Relaxed structures: I4/mmm In(101) on P63/mmc Be(10-10)

7 cells of In(101) on 8 of Be(10-10), with [13-1] along [2-42-3]; the film is strained by +0.6% and −3.6% in the plane and +2.8% along its normal. The learned potential PET-MAD placed the film on the substrate, for up to three pairs of terminations. DFT then relaxed up to 6 Å on each side of the interface, with the rest of the substrate held and the rest of the film rigid, and the same atoms of each slab alone.

The interface (Be96In35), relaxed in r2SCAN+rVV10:
131
Lattice="4.5228 3.5742 0 -9.0456 7.1484 0 0 0 38.4" pbc="T T F"
Be -1.137 2.684 7.431
Be 1.124 2.684 7.431
Be 3.386 2.684 7.431
Be -5.66 6.258 7.431
Be -3.398 6.258 7.431
Be -1.137 6.259 7.431
Be 1.124 6.258 7.431
Be -3.398 9.833 7.431
Be -0.004 0.896 7.977
Be -4.527 4.471 7.977
Be -2.265 4.471 7.977
Be -0.004 4.471 7.977
Be 2.257 4.471 7.977
Be -6.788 8.045 7.977
Be -4.527 8.045 7.977
Be -2.265 8.045 7.977
Be -2.263 2.681 9.333
Be -0.002 2.681 9.333
Be 2.26 2.681 9.333
Be -6.786 6.255 9.333
Be -4.525 6.255 9.333
Be -2.263 6.255 9.333
Be -0.002 6.255 9.333
Be -4.525 9.829 9.333
Be -1.13 0.894 9.929
Be 1.132 0.894 9.929
Be -5.653 4.468 9.929
Be -3.391 4.468 9.929
Be -1.13 4.468 9.929
Be 1.132 4.468 9.929
Be -5.653 8.042 9.929
Be -3.391 8.042 9.929
Be -3.392 2.681 11.261
Be -1.131 2.681 11.261
Be 1.13 2.681 11.261
Be 3.392 2.681 11.261
Be -7.915 6.255 11.261
Be -5.654 6.255 11.261
Be -3.392 6.255 11.261
Be -1.131 6.255 11.261
Be 0 0.894 11.878
Be -4.523 4.468 11.878
Be -2.261 4.468 11.878
Be 0 4.468 11.878
Be 2.261 4.468 11.878
Be -6.784 8.042 11.878
Be -4.523 8.042 11.878
Be -2.261 8.042 11.878
Be -2.261 2.681 13.184
Be 0 2.681 13.184
Be 2.261 2.681 13.184
Be -6.784 6.255 13.184
Be -4.523 6.255 13.184
Be -2.261 6.255 13.184
Be 0 6.255 13.184
Be -4.523 9.829 13.184
Be -1.131 0.894 13.829
Be 1.13 0.895 13.83
Be -5.654 4.469 13.823
Be -3.391 4.468 13.826
Be -1.129 4.468 13.831
Be 1.133 4.469 13.829
Be -5.652 8.042 13.828
Be -3.392 8.042 13.825
Be 3.39 2.682 15.146
Be -5.654 6.255 15.142
Be -3.386 6.257 15.14
Be -1.121 6.258 15.14
Be -3.396 9.829 15.14
Be -3.386 2.683 15.15
Be -1.126 2.681 15.155
Be 1.126 2.683 15.152
Be 0.009 0.891 15.796
Be -4.516 4.459 15.776
Be -2.252 4.474 15.794
Be -0.003 4.472 15.798
Be 2.264 4.475 15.799
Be -6.785 8.038 15.791
Be -2.262 8.043 15.789
Be -4.525 8.053 15.786
Be -4.517 6.258 17.046
Be -2.262 2.693 17.124
Be -0.006 2.679 17.1
Be 2.265 2.673 17.081
Be -6.808 6.258 17.082
Be -2.227 6.262 17.081
Be 0.013 6.265 17.104
Be -4.521 9.822 17.103
Be -5.642 4.501 17.715
Be -3.396 4.506 17.726
Be 1.142 4.458 17.731
Be 3.387 4.466 17.733
Be -5.646 8.012 17.749
Be -3.39 8.008 17.744
Be 1.122 0.909 17.788
Be -1.113 4.475 17.796
In 2.637 2.38 19.724
In -4.567 6.267 19.679
In -7.577 6.071 19.777
In -2.655 3.425 19.933
In -1.592 6.705 19.856
In -0.315 1.402 20.166
In 0.339 4.401 20.198
In -4.548 6.433 22.806
In -6.423 8.991 22.851
In -3.213 9.504 22.92
In -2.696 3.85 23.004
In -1.356 6.911 22.981
In -0.68 1.289 23.12
In 0.593 4.329 23.126
In 0.717 2.38 25.774
In -4.452 4.423 25.774
In -1.222 4.933 25.774
In 2.009 5.444 25.774
In -6.391 6.976 25.774
In -3.16 7.486 25.774
In -5.098 10.039 25.774
In -1.014 3.06 28.475
In 2.217 3.571 28.475
In -6.183 5.103 28.475
In -2.952 5.613 28.475
In 0.279 6.124 28.475
In -8.121 7.656 28.475
In -4.89 8.166 28.475
In -0.823 1.198 31.219
In -2.761 3.751 31.219
In 0.469 4.262 31.219
In -4.7 6.304 31.219
In -1.469 6.815 31.219
In -6.638 8.857 31.219
In -3.407 9.368 31.219

The strained slab of I4/mmm In(101) alone (In35), relaxed in r2SCAN+rVV10:
35
Lattice="4.5228 3.5742 0 -9.0456 7.1484 0 0 0 24" pbc="T T F"
In -0.873 3.193 6.332
In 2.356 3.702 6.33
In -6.04 5.236 6.329
In -2.808 5.748 6.329
In 0.421 6.258 6.331
In -7.981 7.787 6.331
In -4.75 8.298 6.33
In -0.7 1.298 9.171
In -2.638 3.852 9.17
In 0.593 4.362 9.17
In -4.576 6.404 9.168
In -1.345 6.915 9.17
In -6.515 8.957 9.17
In -3.284 9.467 9.169
In 0.67 2.393 12
In -4.499 4.435 12
In -1.269 4.946 12
In 1.962 5.456 12
In -6.438 6.988 12
In -3.207 7.498 12
In -5.146 10.052 12
In -1.061 3.073 14.701
In 2.17 3.583 14.701
In -6.23 5.115 14.701
In -2.999 5.626 14.701
In 0.231 6.136 14.701
In -8.168 7.668 14.701
In -4.938 8.179 14.701
In -0.87 1.21 17.445
In -2.808 3.763 17.445
In 0.422 4.274 17.445
In -4.747 6.316 17.445
In -1.516 6.827 17.445
In -6.685 8.87 17.445
In -3.455 9.38 17.445
